Relaxed surfaces of GaSe3AlNH3 (P21)

Miller indices refer to the conventional cell with roughly a = 3.9 Å, b = 5.5 Å, c = 14.8 Å, beta = 93.9°. A slab's termination, or an adsorbate's site, needn't be the most stable one. Unless it was free, the lattice is the bulk crystal's, which may come from another functional.

A (001) slab (2 Al, 2 Ga, 6 H, 2 N and 6 Se atoms), relaxed in r2SCAN+rVV10 with the first 6 atoms held:
18
Lattice="3.8158 0 0 0 5.6908 0 0 0 27.6328" pbc="T T F"
Se 2.947 4.269 11.05
Se 1.037 1.258 12.714
Ga 2.945 2.796 12.854
Ga 1.036 5.641 14.779
Se 2.944 4.104 14.919
Se 1.034 1.424 16.583
H 2.939 4.33 6.921
N 2.941 4.581 7.905
H 2.142 5.203 8.073
H 3.741 5.203 8.069
Se 1.035 1.799 8.325
Al 2.943 2.992 9.115
Al 1.038 0.146 18.517
Se 2.946 4.645 19.308
H 0.24 2.357 19.564
H 1.839 2.358 19.56
N 1.04 1.736 19.727
H 1.042 1.485 20.712
